Relaxed surfaces of ZrY7W4N16 (P-1)

Miller indices refer to the conventional cell with roughly a = 5.4 Å, b = 11.5 Å, c = 6.8 Å, alpha = 90.8°, beta = 90.1°, gamma = 90.5°. A slab's termination, or an adsorbate's site, needn't be the most stable one. Unless it was free, the lattice is the bulk crystal's, which may come from another functional.

A (010) slab (32 N, 8 W, 14 Y and 2 Zr atoms, net moment 0.1 μB), relaxed in r2SCAN with the first 20 atoms held:
56
Lattice="8.7214 0 0 -1.9905 8.5037 0 0 0 26.1038" pbc="T T F"
N -0.325 1.911 11.175
W 0.829 3.422 11.234
N 3.041 6.163 11.175
W 4.194 7.673 11.234
N 5.551 0.709 12.032
N 2.529 3.237 12.006
N 0.195 4.961 12.032
N 5.895 7.489 12.006
Y 3.294 1.094 12.683
Y 6.66 5.346 12.683
Y 7.672 1.052 13.346
Y 2.316 5.304 13.346
N 1.216 0.775 14.009
N 6.851 3.206 13.99
N 4.582 5.027 14.009
N 1.495 7.458 13.99
N 4.027 1.973 14.814
W 5.191 3.449 14.781
N -1.329 6.225 14.814
W -0.165 7.701 14.781
Y 0.421 2.996 7.932
Y 3.786 7.248 7.932
N 1.19 1.032 8.427
N 7.083 3.511 8.401
N 4.555 5.284 8.427
N 1.727 7.763 8.401
W 2.919 0.761 9.116
W 6.285 5.013 9.116
N 4.007 2.239 9.423
N -1.349 6.491 9.423
N 1.383 4.128 9.559
N 4.749 8.38 9.559
Y 6.218 2.111 10.12
Zr 3.579 4.228 10.098
Y 0.862 6.363 10.12
Zr -1.777 8.48 10.098
N 2.327 0.052 10.76
N 5.692 4.304 10.76
N 6.899 0.074 15.361
N 1.543 4.326 15.361
Y -0.709 4.206 15.933
Y 2.656 8.458 15.933
Y 1.933 2.106 15.961
Y 5.298 6.358 15.961
N 5.737 4.119 16.464
N 0.381 8.371 16.464
N -0.196 2.148 16.816
N 3.169 6.4 16.816
W 7.403 0.72 17.043
W 2.047 4.972 17.043
N 5.697 1.116 17.74
N 0.341 5.367 17.74
N 2.826 3.408 17.752
N 6.192 7.66 17.752
Y 4.918 3.08 18.16
Y -0.438 7.332 18.16

A (02-1) slab (96 N, 24 W, 42 Y and 6 Zr atoms, net moment 6 μB), relaxed in r2SCAN:
168
Lattice="10.8452 0 0 -5.3077 17.7326 0 0 0 28.5653" pbc="T T F"
Y -2.651 11.604 7.75
Y 0.093 2.486 7.809
N 4.373 9.821 8.23
N -1.264 9.946 8.175
N 4.07 0.759 8.39
N 9.569 0.822 8.359
N 1.301 7.131 8.573
N 6.753 7.086 8.575
N 1.494 16.185 8.676
N -3.931 16.262 8.731
Y 2.76 5.317 8.803
Y 5.514 14.268 8.847
Y 8.224 5.36 8.877
Y 0.061 14.339 8.889
N 9.452 3.434 9.218
N -1.204 12.494 9.232
N 3.904 3.5 9.445
Y 2.731 8.895 9.444
N 7.019 10.927 9.419
N 4.308 12.559 9.4
N 1.241 1.784 9.495
W -0.372 10.814 9.55
W 5.07 10.858 9.486
Zr 5.502 0.024 9.642
W 3.2 1.822 9.564
W 8.612 1.793 9.625
Y 8.109 8.805 9.589
N 6.76 1.738 9.743
N 1.457 10.798 9.677
Zr -5.235 17.611 9.814
N 3.937 6.763 10.036
W 5.833 6.75 10.1
N -1.495 6.799 10.079
W 0.429 6.775 10.108
N 4.378 15.799 10.138
W -2.957 15.743 10.18
W 2.448 15.729 10.164
N -1.043 15.767 10.155
N 1.295 5.156 10.551
N 6.749 5.165 10.574
N -3.8 14.128 10.559
N 1.568 14.13 10.553
N 4.188 10.168 11.017
N 4.101 1.171 11.087
N 9.531 1.213 11.136
N -1.278 10.161 11.055
Y 2.727 12.106 11.121
Y 5.512 3.222 11.183
Y -2.723 12.135 11.243
Y 0.138 3.255 11.283
N 1.25 7.932 11.303
N 6.637 7.956 11.281
N 1.617 16.826 11.391
N -3.834 16.86 11.4
Y 2.796 6.395 12.087
Y 8.174 6.414 12.148
Y 5.544 15.135 12.203
Y 0.146 15.202 12.21
N -1.143 4.612 12.71
N 4.307 4.611 12.753
Y 0.053 9.272 12.76
Y 5.391 9.278 12.758
N -1.343 13.407 12.755
N 4.049 13.417 12.804
Y 2.838 0.317 12.919
Y 8.202 0.31 12.914
N 1.294 2.211 12.998
N 6.684 2.219 13.04
N 1.496 11.213 13.002
N 6.893 11.19 12.967
N -1.111 7.322 13.687
N 4.298 7.317 13.686
N -1.428 16.083 13.748
N 3.998 16.095 13.746
W -0.302 5.679 13.998
N 1.579 5.659 13.999
W 5.112 5.687 14.03
N 6.995 5.667 14.03
N -4.115 14.375 14.074
W -2.213 14.441 14.063
N 1.307 14.389 14.096
W 3.206 14.464 14.096
Y 2.759 3.65 14.283
Y 8.182 3.65 14.283
Zr 0.105 12.516 14.283
Zr 5.528 12.516 14.283
W 0.406 1.613 14.536
N 9.368 1.632 14.535
W -2.996 10.568 14.469
N -1.097 10.643 14.469
W 2.423 10.591 14.502
N 4.325 10.658 14.491
N 3.939 1.64 14.566
W 5.82 1.621 14.567
N 1.638 8.949 14.818
N 7.058 8.937 14.819
N -4.088 17.715 14.879
N 1.322 17.71 14.878
N -1.166 5.08 15.525
N 4.224 5.088 15.567
Y 2.68 6.983 15.647
N -1.286 13.819 15.563
N 4.162 13.842 15.599
Y 8.161 6.99 15.651
N 1.211 2.688 15.813
N 1.553 11.625 15.81
N 7.007 11.616 15.761
Y 0.157 15.76 15.805
Y 5.665 15.754 15.807
N 6.661 2.688 15.855
Y 8.19 0.886 16.417
Y 0.064 9.83 16.356
Y 5.511 9.897 16.363
Y 2.722 0.905 16.478
N -1.407 8.206 17.174
N 4.045 8.173 17.165
Y 5.38 4.044 17.282
Y 2.933 12.897 17.322
N -1.04 17.1 17.263
N 4.419 17.076 17.284
Y 0.006 4.078 17.383
N 6.833 6.086 17.429
Y -2.517 12.926 17.444
N 1.417 6.129 17.478
N -3.978 14.864 17.548
N 1.489 14.872 17.51
N 4.223 2.143 18.015
N 9.614 2.135 17.992
N -1.358 10.902 18.013
N 4.011 10.904 18.007
N 6.678 9.234 18.427
W -2.237 9.303 18.401
N 1.253 9.265 18.41
W 3.167 9.289 18.385
N 1.581 0.537 18.529
W 5.089 0.525 18.458
N 7.013 0.501 18.486
W 10.53 0.55 18.465
N -1.242 5.562 18.822
Zr 5.446 7.421 18.752
W 7.751 5.506 18.941
Zr 0.016 7.275 18.923
N -1.247 14.234 18.888
W 2.318 5.478 19.001
W 0.582 14.218 19.015
Y 2.946 16.228 18.976
N 1.614 3.799 19.12
N 4.277 5.516 19.07
N 4.036 14.105 19.146
W 5.985 14.174 19.08
Y -2.52 16.137 19.122
N 6.747 12.473 19.165
N 6.911 3.866 19.348
N 1.414 12.539 19.334
Y 8.139 1.94 19.688
Y 0.149 10.693 19.676
Y 5.542 10.764 19.718
Y 2.758 1.983 19.762
N 4.141 8.77 19.835
N -1.284 8.847 19.889
N 4.217 0.168 19.992
N 9.61 0.214 19.991
N 1.448 6.541 20.176
N 6.794 6.477 20.206
N -4.163 15.211 20.335
N 1.474 15.087 20.391
Y 5.425 4.814 20.756
Y 2.861 13.429 20.815

A (001) slab (64 N, 16 W, 28 Y and 4 Zr atoms), relaxed in r2SCAN:
112
Lattice="10.8452 0 0 -5.3272 11.467 0 0 0 28.9757" pbc="T T F"
Y 2.859 5.957 7.705
Y -0.216 10.977 8.03
N 3.987 1.575 8.051
N 4.257 7.637 8.071
N 8.989 2.171 8.233
N -0.714 8.502 8.198
N -0.909 5.396 9.124
N 4.342 5.089 9.187
N 1.72 6.922 9.316
W -0.177 7.077 9.285
N 6.495 0.733 9.414
Y -0.146 3.161 9.434
W 5.195 6.79 9.4
N 7.029 6.932 9.395
N 4.085 10.905 9.436
W 8.43 1.035 9.464
W 3.029 1.123 9.529
Y 5.447 3.004 9.455
N 1.154 1.213 9.588
Y -2.611 8.823 9.591
Y 2.986 8.9 9.691
N -1.567 10.87 9.69
Y -2.551 5.632 10.781
Zr 0 0.025 10.873
N 9.427 1.752 10.937
N 4.069 1.934 10.918
N 4.305 7.516 10.9
N -1.142 7.572 10.852
Y 2.756 5.607 11.035
Zr 5.381 0.01 11.185
N 6.702 3.807 11.252
N -3.969 9.68 11.302
N 1.238 3.839 11.374
N 1.497 9.619 11.353
N 1.464 0.63 12.699
N -1.471 4.665 12.724
W 5.862 4.66 12.698
N 6.697 6.314 12.69
W -3.028 10.445 12.713
N -1.124 10.48 12.747
N 4.298 10.457 12.673
N 6.847 0.628 12.758
Y 2.802 2.569 12.837
Y 8.215 2.554 12.783
W 0.409 4.656 12.798
N 3.977 4.683 12.786
N 1.277 6.316 12.756
Y 0.021 8.277 12.758
Y 5.445 8.28 12.8
W 2.415 10.431 12.763
N 6.669 3.891 14.182
N -3.843 9.662 14.17
N 1.609 9.651 14.229
N 1.256 3.878 14.266
Y 10.812 0.061 14.413
Y -2.668 5.788 14.422
Y 5.446 0.028 14.563
Y 2.754 5.768 14.554
N 9.322 1.905 14.746
N -1.171 7.679 14.71
N 3.929 1.895 14.805
N 4.261 7.665 14.794
Y -2.716 8.988 16.139
N 1.209 1.077 16.229
W 8.516 1.125 16.213
Y 0.065 3.279 16.218
Y 5.486 3.277 16.176
N -1.192 5.24 16.22
W -0.323 6.9 16.178
N 6.953 6.874 16.19
Y 2.716 9.002 16.192
N 4.084 10.928 16.218
W 3.114 1.111 16.263
N 6.632 1.099 16.303
N 4.234 5.243 16.286
N 1.557 6.891 16.252
W 5.069 6.897 16.278
N -1.378 10.926 16.276
N 9.434 1.937 17.622
N -1.153 7.717 17.602
N 4.055 1.876 17.674
N 4.229 7.749 17.724
Zr 0.032 0.079 17.791
Y -2.67 5.95 17.941
N 1.504 9.805 18.039
Zr 5.413 0.065 18.103
N 1.227 3.984 18.123
N 6.626 4.041 18.075
N -3.983 9.623 18.058
Y 2.637 5.924 18.195
N 1.652 0.687 19.286
Y 7.945 2.656 19.285
Y 2.696 2.734 19.385
N -1.068 10.343 19.388
W -2.944 10.434 19.446
N 6.846 0.651 19.54
Y 0.232 8.396 19.541
Y 5.484 8.552 19.52
W 2.5 10.522 19.511
N 3.902 4.625 19.581
W 5.736 4.766 19.576
N 4.436 10.824 19.562
W 0.263 4.479 19.69
N -1.634 4.635 19.66
N 6.589 6.467 19.788
N 0.995 6.161 19.852
N 1.942 9.386 20.743
N 0.799 3.054 20.777
Y 0.302 0.58 20.946
N 6.674 3.92 20.904
N -3.901 9.982 20.925
Y 8.072 5.6 21.27

A (021) slab (96 N, 24 W, 42 Y and 6 Zr atoms, net moment 2 μB), relaxed in r2SCAN:
168
Lattice="10.8452 0 0 -5.3467 17.9625 0 0 0 28.3956" pbc="T T F"
Y 8.182 3.648 7.722
Zr 0.113 12.715 7.88
N 6.78 5.292 8.17
N 1.142 5.427 8.214
N 1.38 14.267 8.17
N -3.801 14.455 8.237
N 4.202 8.118 8.491
N -1.226 8.08 8.556
N -1.41 17.127 8.727
N 3.99 17.067 8.697
Y 2.738 9.84 8.754
Y -2.689 9.909 8.767
Y 0.035 0.949 8.887
Y 5.431 0.94 8.967
N 1.451 11.772 9.149
N 6.762 2.744 9.22
N 6.97 11.697 9.279
N -1.095 13.283 9.321
N 1.245 2.693 9.362
N 9.348 4.289 9.41
Y 2.802 6.316 9.407
W -3.083 13.357 9.424
W 0.452 4.373 9.461
W 5.896 4.41 9.539
Y 5.464 15.336 9.545
N 4.061 4.395 9.639
Y 8.252 6.437 9.581
W 2.359 13.421 9.552
N 4.17 13.436 9.666
Y -0.021 15.457 9.712
N 7.006 8.435 10.002
N 1.592 8.462 9.985
W 5.092 8.464 10.032
W -0.315 8.472 10.06
N -4.206 17.449 10.248
N 1.22 17.442 10.228
W 3.162 17.472 10.228
W -2.281 17.494 10.26
N -1.192 10.083 10.501
N 4.185 10.059 10.469
N 4.054 1.101 10.707
N 9.457 1.076 10.682
N 1.321 5.054 11.006
N -3.911 13.997 10.989
Y 2.788 3.11 11.081
N 6.776 5.043 11.062
Y 5.444 12.024 11.07
N 1.474 14.025 11.056
Y 8.239 3.075 11.2
N 4.286 7.297 11.23
Y -0.028 11.987 11.232
N -1.131 7.295 11.27
N -1.38 16.274 11.404
N 4.054 16.353 11.439
Y 2.752 8.839 12.036
Y 8.157 8.88 12.061
Zr 5.495 17.824 12.113
Zr 0.042 17.87 12.151
N 1.463 1.593 12.646
N 6.87 1.643 12.609
N 1.23 10.642 12.641
Y 0.13 5.99 12.728
N 6.631 10.631 12.675
Y 5.455 6.006 12.751
Y -2.753 14.924 12.754
Y 2.711 14.978 12.825
N 4.242 13.05 12.943
N -1.203 13.054 12.903
N 3.91 4.076 12.99
N 9.374 4.101 12.952
N -3.93 16.915 13.529
N 1.228 7.932 13.602
N 6.64 7.932 13.598
N 1.512 16.911 13.58
N 9.661 0.597 13.841
W 2.315 0.545 13.91
N 4.217 0.575 13.879
W 7.751 0.575 13.876
N -1.487 9.593 13.941
W 0.397 9.567 13.928
N 3.934 9.581 13.943
W 5.816 9.555 13.948
Y -0.004 2.628 14.197
Y 5.418 2.628 14.196
Y -2.677 11.609 14.197
Y 2.745 11.609 14.196
W -0.325 13.664 14.446
W 3.086 4.681 14.517
N 6.62 4.682 14.514
W 8.522 4.711 14.483
N -3.868 13.626 14.453
N 1.556 13.638 14.45
W 5.093 13.652 14.465
N 1.177 4.659 14.553
N 3.978 6.307 14.814
N -1.149 15.287 14.795
N 4.262 15.287 14.791
N -1.426 6.303 14.864
N 1.463 1.154 15.441
N 6.927 1.181 15.403
N 1.249 10.169 15.451
N 6.693 10.164 15.491
Y 2.779 8.241 15.569
Y 8.243 8.295 15.64
Y 0.035 17.212 15.642
N 9.375 3.664 15.748
N -1.14 12.588 15.718
Y 5.361 17.229 15.666
N 3.967 3.613 15.784
N 4.26 12.577 15.752
Zr 5.449 5.349 16.243
Zr -0.006 5.395 16.281
Y -2.667 14.338 16.332
Y 2.738 14.379 16.358
N 1.437 6.866 16.955
N 6.87 6.944 16.989
N -4.224 15.923 17.124
Y 2.597 2.181 17.193
Y 5.519 11.232 17.161
N 1.205 15.922 17.164
N 4.061 0.213 17.331
Y 8.048 2.146 17.311
N 4.017 9.193 17.338
Y 0.046 11.195 17.323
N 9.515 0.202 17.387
N -1.443 9.223 17.404
N 1.38 4.18 17.711
N 6.781 4.154 17.684
N 6.682 13.136 17.893
N 1.305 13.16 17.924
W 7.772 5.724 18.132
N -1.148 5.771 18.144
W 2.328 5.746 18.165
N 4.271 5.775 18.165
W 5.806 14.746 18.333
N -1.515 14.783 18.392
W 0.398 14.755 18.361
N 3.898 14.757 18.408
Y 5.512 7.761 18.682
N 1.321 9.783 18.728
N 6.776 0.862 18.755
Y 0.027 7.883 18.848
W 3.132 9.797 18.842
Y -2.762 16.781 18.813
W 4.941 0.847 18.855
W 10.385 0.884 18.933
N 1.488 0.966 18.982
N 9.591 2.564 19.031
W -2.272 9.862 18.97
Y 2.688 16.903 18.986
N 6.586 9.935 19.072
N -1.479 11.522 19.115
N 4.073 2.513 19.173
N 4.039 11.446 19.244
Y 5.408 4.314 19.425
Y -0.044 4.307 19.507
Y -2.666 13.31 19.626
Y 2.752 13.378 19.64
N 6.902 6.09 19.666
N 1.5 6.152 19.696
N -4.129 15.139 19.837
N 1.288 15.101 19.902
N -1.554 8.763 20.156
N 4.11 8.952 20.223
N 4.347 17.793 20.18
N -1.291 17.928 20.223
Zr 5.378 10.504 20.513
Y 2.652 1.609 20.671
